Relaxed structures from a DFT study of interstitial H near the interface of amorphous Al2O3 on amorphous SiO2

They can include metastable forms and reference structures, such as a clean host or a free molecule. Learned potentials proposed many of the starting structures, and made any amorphous part.

A periodic cell (Al52HO148Si35, net moment 1 μB), relaxed in HSE06:
236
Lattice="11 0 0 0 11 0 0 0 24.3453" pbc="T T T"
Al 5.343 0.955 0.14
Al 2.545 2.939 0.144
Al 2.327 8.341 0.082
O 2.61 6.402 0.333
Si 7.116 7.395 0.267
O 1.071 1.995 0.352
Si 8.932 5.164 0.437
O 4.136 8.663 0.364
O 4.091 2.148 0.528
Al 6.057 4.755 0.531
O 2.357 10.296 0.613
Al 0.883 0.246 0.756
Al 10.534 2.821 0.861
O 6.029 6.488 1.13
O 9.464 1.55 1.204
O 7.694 4.35 1.167
Al 9.84 7.776 1.265
O 8.072 8.275 1.283
Al 3.792 9.987 1.621
O 5.119 0.153 1.745
O 9.597 6.039 1.666
O 2.638 3.702 1.776
O 1.857 8.072 1.795
O 5.446 4.098 2.031
Al 2.31 6.389 2.071
Al 4.174 2.952 2.192
O 10.938 3.561 2.412
O 0.601 10.916 2.516
Al 8.501 1.263 2.571
O 10.487 8.571 2.632
Al 7.386 9.085 2.842
O 7.484 10.83 2.779
Al 5.418 6.734 2.891
O 5.792 8.418 2.923
Al 1.225 9.261 2.928
Al 7.13 4.102 2.998
Al 10.311 5.135 3.041
O 7.073 2.264 3.089
O 1.185 5.532 3.081
Al 1.534 3.687 3.22
O 3.676 6.442 3.224
O 3.047 9.92 3.212
Al 5.915 0.849 3.254
O 4.417 1.987 3.638
O 8.751 4.372 3.713
Al 0.302 0.913 3.941
O 1.653 2.012 3.932
O 6.345 5.586 3.924
O 9.579 1.373 3.983
O 8.358 8.405 4.112
O 10.118 6.287 4.338
O 2.806 4.059 4.439
Al 10.166 8.013 4.355
O 0.95 8.57 4.548
Al 3.854 10.304 4.709
O 5.545 10.832 4.688
Al 3.02 5.748 4.809
Al 3.165 2.341 5.011
Al 9.391 2.397 5.417
O 10.854 3.343 5.414
Al 9.104 5.204 5.368
O 0.237 10.917 5.464
O 2.992 0.548 5.631
O 3.545 8.819 5.636
O 4.394 5.718 5.847
Al 6.201 5.946 5.763
Al 7.87 8.226 5.821
O 7.972 6.397 6.017
Al 1.863 8.338 5.989
O 8.364 3.663 6.085
O 1.988 6.597 6.141
O 7.963 10.053 6.127
Al 6.493 0.041 6.237
O 6.087 7.74 6.168
O 9.814 8.353 6.199
Al 9.678 10.453 6.447
Al 1.581 0.163 6.601
O 6.551 1.679 6.615
O 9.488 1.256 6.742
O 3.519 2.971 6.71
O 10.282 5.497 6.737
Al 4.718 8.535 6.904
Al 10.962 3.942 7.032
O 6.088 4.6 7.028
Al 7.098 3.177 7.17
Al 4.333 4.556 7.29
O 5.588 10.007 7.272
O 1.677 9.526 7.367
Al 9.809 6.926 7.631
O 1.256 1.468 7.714
O 1.532 4.242 7.689
Al 1.835 5.95 7.859
O 10.101 10.501 8.187
Al 10.497 1.329 8.338
Al 2.501 2.819 8.26
O 3.536 5.88 8.35
O 10.117 3.124 8.384
O 0.46 6.973 8.468
O 8.747 8.131 8.525
O 3.986 8.758 8.534
O 8.708 5.712 8.76
O 7.349 3.313 8.969
O 4.248 3.63 8.996
Al 2.421 9.393 9.029
Al 5.694 9.614 9.014
Al 8.916 9.725 9.226
O 7.302 10.395 9.337
Al 8.969 4.063 9.351
Al 7.734 7.01 9.418
O 6.21 7.924 9.634
O 5.039 0.118 9.736
Al 5.825 3.659 9.854
O 1.924 2.73 9.952
O 2.413 10.863 9.986
Al 3.713 5.337 10.138
O 10.821 1.046 10.178
O 1.752 5.454 10.176
Al 0.68 6.88 10.246
O 1.893 8.211 10.316
O 5.611 5.298 10.409
Al 6.652 0.647 10.531
Al 1.566 1.243 10.825
O 9.517 9.879 10.828
O 8.278 1.226 10.921
O 9.752 4.16 10.902
O 5.912 2.416 11.125
O 7.774 6.746 11.145
O 3.999 6.868 11.135
Al 4.009 10.83 11.127
Si 9.639 0.423 11.199
Al 5.854 6.974 11.233
O 10.315 7.253 11.177
Al 1.518 3.96 11.287
Si 2.926 7.98 11.63
O 3.317 4.155 11.698
O 3.682 9.32 11.885
O 5.793 10.927 11.958
O 3.067 0.974 12.088
Si 9.054 7.078 12.143
O 0.931 2.366 12.203
O 7.581 3.987 12.273
Si 9.163 4.295 12.403
Si 6.425 2.966 12.622
O 0.901 4.958 12.608
O 10.168 0.627 12.71
O 1.991 7.375 12.779
O 6.023 7.769 12.796
O 9.256 5.761 13.051
O 8.592 8.269 13.123
Si 10.771 2.004 13.319
Si 3.695 4.028 13.294
O 9.732 3.205 13.418
O 5.298 3.868 13.351
Si 6.082 0.248 13.516
O 6.843 1.692 13.529
Si 1.636 5.985 13.575
Si 3.231 1.105 13.72
Si 7.102 8.421 13.789
O 3.105 2.69 14.014
O 3.062 5.31 14.056
O 6.891 10.019 14.125
O 4.645 0.501 14.204
O 2.127 0.211 14.47
O 0.677 6.412 14.78
O 0.13 1.716 14.858
O 7.108 7.726 15.246
Si 1.058 0.637 15.609
Si 10.992 6.527 16.217
O 0.277 10.376 16.198
O 9.808 5.445 16.462
O 10.363 8 16.459
O 1.828 1.357 16.805
Si 6.888 7.838 16.831
O 5.392 7.308 17.147
O 1.156 6.285 17.296
Si 10.714 9.334 17.296
O 7.121 9.406 17.304
O 8.175 1.176 17.612
O 7.777 6.707 17.573
O 1.786 3.768 17.716
Si 8.841 5.518 17.769
O 3.234 8.376 17.907
O 8.21 4.006 17.963
Si 1.902 2.23 18.133
O 9.467 9.972 18.076
Si 7.983 10.577 18.083
Si 4.253 7.16 18.247
Si 1.884 5.267 18.288
O 3.433 5.75 18.316
O 0.736 8.955 18.476
Si 8.023 2.51 18.593
O 3.328 1.948 18.842
O 9.741 6.068 19.008
Si 2.23 8.956 19.027
O 0.774 1.736 19.208
O 6.533 2.274 19.222
O 2.605 10.466 19.367
O 7.289 10.758 19.547
O 1.108 5.245 19.722
O 4.85 7.342 19.76
Si 3.338 0.764 19.946
O 9.058 2.42 19.86
Si 6.342 0.94 20.146
O 4.844 0.384 20.233
Si 10.661 5.737 20.299
O 2.421 7.99 20.322
Si 0.815 1.415 20.812
Si 3.8 7.449 20.997
O 9.712 4.693 21.079
O 2.401 1.262 21.198
Si 9.582 3.123 21.236
O 10.979 0.131 21.284
O 10.974 6.816 21.426
O 0.092 2.631 21.582
O 6.633 1.337 21.655
O 3.646 6.045 21.769
O 4.332 8.544 22.05
O 9.944 8.987 22.116
Si 4.044 4.573 22.357
O 8.583 2.805 22.46
Si 10.12 10.525 22.532
Si 0.018 7.884 22.625
O 8.672 0.203 22.713
Si 7.716 1.487 22.824
O 1.529 8.36 22.916
O 2.742 4.08 23.224
O 5.322 4.668 23.361
Si 5.016 9.104 23.368
O 5.07 10.679 23.381
O 6.453 8.367 23.553
O 8.036 6.239 23.91
H 2.519 5.68 24.036
O 10.844 10.563 23.953
O 10.5 7.422 24.088
O 6.88 1.667 24.189
O 10.035 4.186 24.23

A periodic cell (Al52HO148Si35, charge -1), relaxed in HSE06:
236
Lattice="11 0 0 0 11 0 0 0 24.3453" pbc="T T T"
Al 5.371 1.004 0.097
Al 2.506 2.904 0.091
O 0.967 2.044 0.26
Si 7.118 7.527 0.307
O 3.068 6.098 0.374
O 4.087 2.155 0.452
Si 8.82 5.219 0.454
O 2.332 10.515 0.645
Al 5.927 4.958 0.665
Al 0.75 0.354 0.789
Al 10.484 2.898 0.84
Al 9.925 7.745 1.144
O 9.502 1.549 1.209
O 7.572 4.445 1.178
O 6.08 6.697 1.292
O 8.17 8.389 1.262
O 2.016 8.174 1.544
Al 3.892 9.883 1.645
O 5.161 0.18 1.692
O 9.515 6.091 1.663
O 2.58 3.548 1.759
Al 2.448 6.488 1.941
Al 4.147 2.898 2.14
O 5.361 4.107 2.053
H 4.777 8.586 2.227
O 10.878 3.613 2.405
O 10.666 8.492 2.463
O 0.528 10.941 2.514
Al 8.504 1.356 2.584
O 1.198 5.619 2.84
Al 1.333 9.313 2.777
O 7.533 10.888 2.788
Al 7.779 9.179 2.881
Al 7.032 4.165 3.034
Al 10.288 5.197 3.008
Al 5.421 7.009 3.034
O 7.046 2.306 3.083
Al 1.508 3.764 3.149
Al 5.894 0.864 3.247
O 3.004 10.088 3.18
O 3.661 6.605 3.292
O 4.372 1.998 3.632
O 8.686 4.485 3.685
O 6.521 8.245 3.701
Al 0.29 0.923 3.949
O 6.179 5.566 3.936
O 9.588 1.458 3.989
O 1.557 2.105 3.975
O 8.839 8.712 4.183
Al 10.43 8.001 4.272
O 1.135 8.549 4.345
O 2.714 4.158 4.409
O 10.223 6.283 4.378
Al 3.77 10.379 4.719
O 5.506 10.81 4.658
Al 2.973 5.845 4.802
Al 3.09 2.43 4.992
Al 7.447 8.204 5.338
Al 9.359 2.447 5.443
Al 9.069 5.252 5.366
O 0.284 10.907 5.447
O 10.718 3.54 5.496
O 2.974 0.658 5.643
O 7.868 6.502 5.748
O 3.385 8.931 5.675
Al 6.099 5.895 5.761
O 4.294 5.665 5.884
Al 1.588 8.451 6.019
O 8.28 3.693 6.074
O 1.924 6.688 6.143
O 7.936 9.882 6.122
O 5.884 7.661 6.211
O 10.504 8.451 6.238
Al 6.495 10.97 6.208
Al 9.694 10.379 6.386
O 6.589 1.622 6.509
Al 1.59 0.235 6.621
O 9.483 1.208 6.676
O 3.398 3.037 6.717
O 10.081 5.634 6.881
Al 4.571 8.561 6.9
O 6.029 4.551 7.026
Al 10.797 4.072 7.143
Al 7.037 3.126 7.156
Al 4.285 4.544 7.313
O 5.536 9.991 7.251
O 1.664 9.644 7.443
Al 10.103 7.246 7.507
O 1.19 1.518 7.726
O 1.401 4.324 7.753
Al 1.874 6.003 7.813
O 10.028 10.48 8.161
Al 10.434 1.304 8.305
Al 2.387 2.881 8.263
O 9.986 3.079 8.394
O 3.524 5.876 8.381
O 0.584 7.045 8.508
O 8.874 8.017 8.544
O 3.951 8.757 8.574
O 8.295 5.423 8.833
O 7.199 3.053 8.971
O 4.168 3.615 9.015
Al 5.679 9.566 8.986
Al 2.4 9.419 9.061
Al 8.896 9.658 9.214
Al 7.73 6.92 9.348
O 7.291 10.338 9.315
Al 8.79 3.902 9.425
O 6.221 7.879 9.586
O 5.04 0.088 9.723
Al 5.744 3.598 9.865
O 1.861 2.757 9.97
O 2.413 10.884 10.016
O 10.805 1.012 10.162
Al 3.692 5.335 10.173
O 1.766 5.462 10.271
Al 0.724 6.893 10.291
O 1.896 8.251 10.38
Al 6.644 0.624 10.492
O 5.567 5.239 10.453
Al 1.541 1.251 10.819
O 9.495 9.848 10.818
O 8.266 1.207 10.891
O 9.695 4.064 10.921
O 7.788 6.789 11.118
O 4.017 6.891 11.128
Al 4.011 10.834 11.124
Si 9.623 0.395 11.177
O 5.856 2.385 11.169
Al 5.879 6.947 11.203
O 10.343 7.224 11.21
Al 1.504 3.955 11.329
Si 2.955 7.993 11.659
O 3.298 4.122 11.755
O 3.684 9.344 11.937
O 5.811 10.897 11.943
O 3.09 1.006 12.076
Si 9.05 7.059 12.135
O 0.908 2.339 12.218
O 7.538 3.957 12.311
Si 9.123 4.254 12.417
O 10.13 0.607 12.697
Si 6.386 2.928 12.652
O 0.885 4.925 12.669
O 2.037 7.344 12.8
O 6.025 7.721 12.792
O 9.227 5.73 13.037
O 8.593 8.227 13.156
Si 10.738 1.978 13.318
Si 3.672 3.984 13.345
O 9.702 3.178 13.448
O 5.272 3.813 13.423
Si 6.075 0.205 13.505
O 6.833 1.651 13.547
Si 1.646 5.967 13.595
Si 3.222 1.072 13.706
Si 7.092 8.376 13.794
O 3.074 2.644 14.064
O 3.048 5.27 14.114
O 6.872 9.973 14.129
O 4.631 0.456 14.192
O 2.098 0.146 14.399
O 0.687 6.454 14.778
O 0.119 1.677 14.852
O 7.064 7.687 15.26
Si 1.054 0.577 15.556
Si 10.995 6.496 16.208
O 0.234 10.344 16.155
O 9.799 5.419 16.393
O 10.378 7.96 16.509
O 1.892 1.256 16.735
Si 6.877 7.771 16.851
O 5.418 7.167 17.21
O 1.137 6.179 17.287
O 7.103 9.342 17.333
Si 10.72 9.322 17.294
O 8.193 1.115 17.578
O 7.82 6.674 17.575
O 1.571 3.621 17.712
Si 8.858 5.456 17.716
O 3.177 8.088 17.846
O 8.216 3.949 17.858
Si 1.837 2.09 18.09
O 9.46 9.918 18.088
Si 7.977 10.528 18.08
Si 1.851 5.117 18.24
O 3.431 5.479 18.17
Si 4.22 6.907 18.229
Si 8.049 2.474 18.528
O 0.793 9.03 18.452
O 3.256 1.962 18.858
Si 2.313 8.913 18.918
O 9.772 5.926 18.971
O 2.921 10.387 19.02
O 0.735 1.416 19.097
O 6.556 2.268 19.145
O 7.285 10.752 19.538
O 1.166 5.196 19.714
Si 3.374 0.681 19.845
O 9.091 2.432 19.792
O 4.713 7.028 19.777
Si 6.381 0.978 20.128
O 4.875 0.482 20.274
Si 10.707 5.668 20.266
O 2.449 8.127 20.322
Si 0.781 1.218 20.723
Si 3.775 7.497 21.021
O 2.339 0.911 21.09
O 9.803 4.639 21.117
Si 9.694 3.055 21.178
O 10.818 0.085 21.32
O 10.995 6.845 21.296
O 0.234 2.579 21.373
O 6.77 1.44 21.587
O 4.587 8.682 21.762
O 3.419 6.322 22.047
O 9.847 8.905 22.169
O 8.828 2.626 22.459
Si 0.005 7.836 22.552
Si 10.03 10.438 22.595
O 8.573 0.067 22.839
Si 7.767 1.462 22.836
O 1.473 8.457 22.806
O 2.642 4.038 23.174
Si 5.076 9.251 23.169
O 5.201 10.822 23.212
Si 3.542 5.36 23.355
O 5.116 4.98 23.534
O 6.456 8.49 23.596
O 7.979 6.343 23.93
O 10.577 7.263 23.998
O 10.839 10.464 23.984
O 6.911 1.744 24.161
O 9.896 4.229 24.231
Al 2.236 8.876 24.255
O 4.008 8.861 24.33

A periodic cell (Al52O148Si35), relaxed in r2SCAN:
235
Lattice="11 0 0 0 11 0 0 0 24.3453" pbc="T T T"
Al 5.475 1.089 0.084
Al 2.497 2.86 0.057
O 0.935 2.049 0.189
O 4 9.024 0.228
Si 7.071 7.526 0.296
O 4.114 2.153 0.447
Si 8.811 5.255 0.443
O 3.1 6.119 0.364
Al 5.927 4.959 0.636
O 2.167 10.637 0.588
Al 0.457 0.423 0.824
Al 10.505 2.941 0.787
Al 9.91 7.794 1.132
O 9.692 1.443 1.219
O 7.574 4.458 1.177
O 8.129 8.396 1.223
O 6.019 6.708 1.296
O 1.885 8.158 1.511
Al 3.686 10.358 1.492
O 5.199 0.24 1.682
O 2.56 3.521 1.726
O 9.499 6.127 1.657
Al 2.431 6.507 1.909
Al 4.142 2.938 2.139
O 5.363 4.139 2.051
O 10.871 3.634 2.364
O 10.586 8.543 2.492
Al 8.561 1.306 2.556
O 0.545 10.934 2.56
O 1.207 5.627 2.83
Al 7.688 9.144 2.84
Al 1.284 9.287 2.774
O 7.552 10.869 2.756
O 7.1 2.291 3.019
Al 7.085 4.128 3.018
Al 10.293 5.223 2.991
Al 1.504 3.766 3.126
Al 5.466 6.792 3.078
O 3.09 10.001 3.09
O 3.683 6.643 3.249
Al 5.928 0.887 3.256
O 6.317 8.263 3.544
O 4.394 2 3.607
O 8.716 4.486 3.668
Al 0.297 0.928 3.982
O 9.593 1.459 3.984
O 1.562 2.114 3.96
O 6.225 5.468 3.986
O 8.704 8.583 4.13
Al 10.372 8.013 4.29
O 1.114 8.542 4.342
O 2.752 4.163 4.351
O 10.236 6.284 4.38
O 5.529 10.802 4.634
Al 3.801 10.337 4.679
Al 2.969 5.85 4.792
Al 3.101 2.426 4.975
Al 9.078 5.247 5.364
Al 7.411 8.195 5.352
Al 9.352 2.433 5.458
O 10.723 3.514 5.501
O 0.277 10.907 5.459
O 2.972 0.621 5.577
O 3.394 8.903 5.637
Al 6.113 5.861 5.811
O 7.862 6.493 5.757
O 4.304 5.644 5.86
O 8.262 3.692 6.048
Al 1.605 8.432 6.006
O 1.927 6.674 6.142
O 7.937 9.876 6.088
O 5.861 7.65 6.167
O 10.436 8.458 6.208
Al 6.5 10.969 6.205
Al 9.692 10.37 6.413
O 6.575 1.631 6.467
Al 1.608 0.222 6.611
O 9.46 1.194 6.693
O 3.397 3.017 6.684
O 10.082 5.624 6.876
Al 4.557 8.548 6.898
Al 10.814 4.065 7.147
O 6.027 4.544 7.065
Al 7.043 3.115 7.163
O 5.537 9.973 7.229
Al 4.271 4.527 7.309
O 1.666 9.624 7.417
Al 10.08 7.242 7.502
O 1.2 1.504 7.714
O 1.425 4.316 7.736
Al 1.872 6.002 7.843
O 10.045 10.461 8.178
Al 10.445 1.293 8.328
Al 2.401 2.862 8.268
O 9.993 3.071 8.391
O 3.538 5.874 8.374
O 0.571 7.069 8.49
O 8.857 8.014 8.543
O 3.939 8.755 8.563
O 8.3 5.41 8.844
O 7.207 3.034 8.969
O 4.157 3.579 8.984
Al 5.682 9.57 8.979
Al 2.387 9.422 9.057
Al 8.898 9.651 9.235
O 7.298 10.354 9.284
Al 8.805 3.888 9.445
Al 7.722 6.908 9.361
O 6.213 7.883 9.578
O 5.041 0.102 9.692
Al 5.734 3.596 9.844
O 1.833 2.765 9.959
O 2.413 10.901 9.988
O 10.809 1.006 10.174
Al 3.678 5.347 10.187
O 1.743 5.481 10.231
Al 0.7 6.914 10.286
O 5.552 5.24 10.434
O 1.88 8.265 10.376
Al 6.649 0.648 10.47
Al 1.548 1.26 10.829
O 9.476 9.852 10.844
O 8.275 1.229 10.882
O 9.764 4.074 10.918
O 5.841 2.382 11.144
O 7.767 6.788 11.13
O 4.002 6.903 11.131
Al 4.021 10.853 11.104
Si 9.62 0.403 11.198
Al 5.865 6.955 11.216
O 10.314 7.238 11.201
Al 1.457 3.971 11.31
O 3.276 4.142 11.72
Si 2.943 8.015 11.661
O 3.684 9.365 11.919
O 5.824 10.901 11.918
O 3.091 1.029 12.049
Si 9.032 7.068 12.148
O 0.904 2.357 12.224
O 7.561 3.948 12.22
Si 9.143 4.262 12.406
Si 6.396 2.943 12.615
O 10.128 0.619 12.719
O 0.873 4.96 12.653
O 2.017 7.376 12.802
O 6.008 7.733 12.805
O 9.218 5.734 13.041
O 8.579 8.232 13.174
Si 10.742 1.995 13.336
Si 3.679 4.007 13.31
O 5.286 3.852 13.366
Si 6.081 0.221 13.485
O 6.84 1.671 13.519
O 9.692 3.188 13.456
Si 1.646 5.987 13.592
Si 3.222 1.094 13.684
Si 7.076 8.389 13.814
O 3.087 2.669 14.039
O 3.062 5.295 14.081
O 6.87 9.994 14.13
O 4.632 0.474 14.163
O 2.09 0.166 14.364
O 0.708 6.45 14.799
O 0.142 1.718 14.871
O 7.04 7.712 15.289
Si 1.063 0.584 15.547
O 0.207 10.359 16.12
Si 0.037 6.484 16.242
O 9.836 5.411 16.425
O 10.422 7.95 16.548
O 1.937 1.209 16.738
Si 6.889 7.783 16.887
O 1.185 6.142 17.315
O 5.448 7.158 17.29
Si 10.728 9.347 17.286
O 7.094 9.356 17.379
O 8.195 1.124 17.592
O 7.865 6.697 17.588
O 1.64 3.579 17.726
Si 8.889 5.467 17.743
O 3.159 8.048 17.849
O 8.245 3.961 17.901
Si 1.887 2.04 18.099
O 9.467 9.924 18.096
Si 7.986 10.54 18.11
Si 1.895 5.077 18.274
O 3.475 5.469 18.276
Si 4.234 6.918 18.295
O 0.818 9.124 18.443
Si 8.072 2.479 18.549
O 3.3 1.916 18.887
Si 2.322 8.912 18.911
O 9.801 5.934 19.008
O 3.047 10.332 19.045
O 0.782 1.337 19.097
O 6.579 2.289 19.183
O 7.331 10.779 19.593
O 1.181 5.121 19.737
O 9.126 2.389 19.812
Si 3.432 0.64 19.879
O 4.696 7.149 19.852
Si 6.419 1.006 20.174
Si 10.734 5.616 20.289
O 2.364 8.119 20.326
O 4.925 0.491 20.368
Si 0.829 1.177 20.729
O 2.374 0.832 21.116
O 9.806 4.597 21.14
Si 3.683 7.533 21.068
Si 9.776 3.007 21.175
O 0.337 2.589 21.322
O 0.07 6.757 21.347
O 10.826 0.106 21.391
O 6.807 1.52 21.633
O 4.352 8.733 21.941
O 3.375 6.294 22.034
O 9.882 8.85 22.086
O 9.011 2.491 22.503
Si 0.03 7.798 22.549
Si 10.004 10.367 22.584
Si 7.849 1.423 22.837
O 1.491 8.44 22.833
O 8.519 10.956 22.814
O 2.627 4.028 23.177
Si 3.53 5.348 23.34
Si 5.003 9.302 23.273
O 5.199 10.868 23.261
O 5.11 4.958 23.51
O 6.362 8.472 23.6
O 7.919 6.339 23.916
O 10.542 7.257 23.992
O 10.727 10.336 24.035
O 7.052 1.744 24.207
O 9.865 4.252 24.202
Al 2.179 8.934 24.292
